Relaxed crystal structures

Zn2GeO4 (R-3), relaxed in r2SCAN+rVV10:
{"group": "R-3", "cell": {"a": 14.216, "c": 9.506}, "sites": [["Zn", "18f", 0.0242, 0.2126, 0.0845], ["Zn", "18f", 0.0262, 0.2166, 0.4173], ["Ge", "18f", 0.2159, 0.1941, 0.2503], ["O", "18f", 0.103, 0.2144, 0.2508], ["O", "18f", 0.329, 0.3257, 0.2507], ["O", "18f", 0.2123, 0.1221, 0.4028], ["O", "18f", 0.2093, 0.1231, 0.0961]]}

Zn3(BO3)2 (Pnnm), relaxed in r2SCAN+rVV10:
{"group": "Pnnm", "cell": {"a": 4.523, "b": 5.445, "c": 8.4}, "sites": [["Zn", "2a", 0, 0, 0], ["Zn", "4f", 0.5, 0, 0.311], ["B", "4g", 0.5423, 0.2572, 0], ["O", "4g", 0.2498, 0.3223, 0], ["O", "8h", 0.698, 0.207, 0.1393]]}

Zn3(BO3)2 (P-1), relaxed in r2SCAN+rVV10:
{"group": "P-1", "cell": {"a": 6.195, "b": 8.152, "c": 10.013, "alpha": 89.32, "beta": 89.08, "gamma": 74.31}, "sites": [["Zn", "2i", 0.0109, 0.2861, 0.0809], ["Zn", "2i", 0.1091, 0.0638, 0.3445], ["Zn", "2i", 0.2228, 0.107, 0.8228], ["Zn", "2i", 0.2477, 0.3971, 0.4259], ["Zn", "2i", 0.4368, 0.7154, 0.3225], ["Zn", "2i", 0.4851, 0.7237, 0.8404], ["B", "2i", 0.1555, 0.5766, 0.1737], ["B", "2i", 0.1865, 0.5878, 0.6741], ["B", "2i", 0.3322, 0.9302, 0.0861], ["B", "2i", 0.3438, 0.9036, 0.5832], ["O", "2i", 0.0043, 0.6955, 0.6131], ["O", "2i", 0.0283, 0.7178, 0.1086], ["O", "2i", 0.1731, 0.0144, 0.6536], ["O", "2i", 0.1812, 0.0618, 0.1508], ["O", "2i", 0.2121, 0.5912, 0.3042], ["O", "2i", 0.2282, 0.4237, 0.1085], ["O", "2i", 0.2427, 0.6139, 0.8028], ["O", "2i", 0.3075, 0.4483, 0.6047], ["O", "2i", 0.3219, 0.9133, 0.9498], ["O", "2i", 0.3337, 0.9032, 0.4462], ["O", "2i", 0.4854, 0.2093, 0.3508], ["O", "2i", 0.4991, 0.8171, 0.1568]]}

Zn2TiO4 (I-42d), relaxed in r2SCAN+rVV10:
{"group": "I-42d", "cell": {"a": 7.107, "c": 6.891}, "sites": [["Zn", "8d", 0.1323, 0.25, 0.125], ["Ti", "4b", 0, 0, 0.5], ["O", "16e", 0.287, 0.4771, 0.1451]]}

Zn2TiO4 (R-3), relaxed in r2SCAN+rVV10:
{"group": "R-3", "cell": {"a": 14.372, "c": 9.62}, "sites": [["Zn", "18f", 0.0255, 0.2152, 0.0833], ["Zn", "18f", 0.0244, 0.2149, 0.4167], ["Ti", "18f", 0.2152, 0.1929, 0.2501], ["O", "18f", 0.0985, 0.2109, 0.2501], ["O", "18f", 0.3293, 0.3281, 0.2499], ["O", "18f", 0.2128, 0.1218, 0.4081], ["O", "18f", 0.2123, 0.1218, 0.092]]}

Zn4Ta2O9 (P-3c1), relaxed in r2SCAN+rVV10:
{"group": "P-3c1", "cell": {"a": 5.163, "c": 14.102}, "sites": [["Ta", "4c", 0, 0, 0.3591], ["Zn", "4d", "1/3", "2/3", 0.0161], ["Zn", "4d", "1/3", "2/3", 0.3022], ["O", "6f", 0.2859, 0, 0.25], ["O", "12g", 0.343, 0.3203, 0.0842]]}
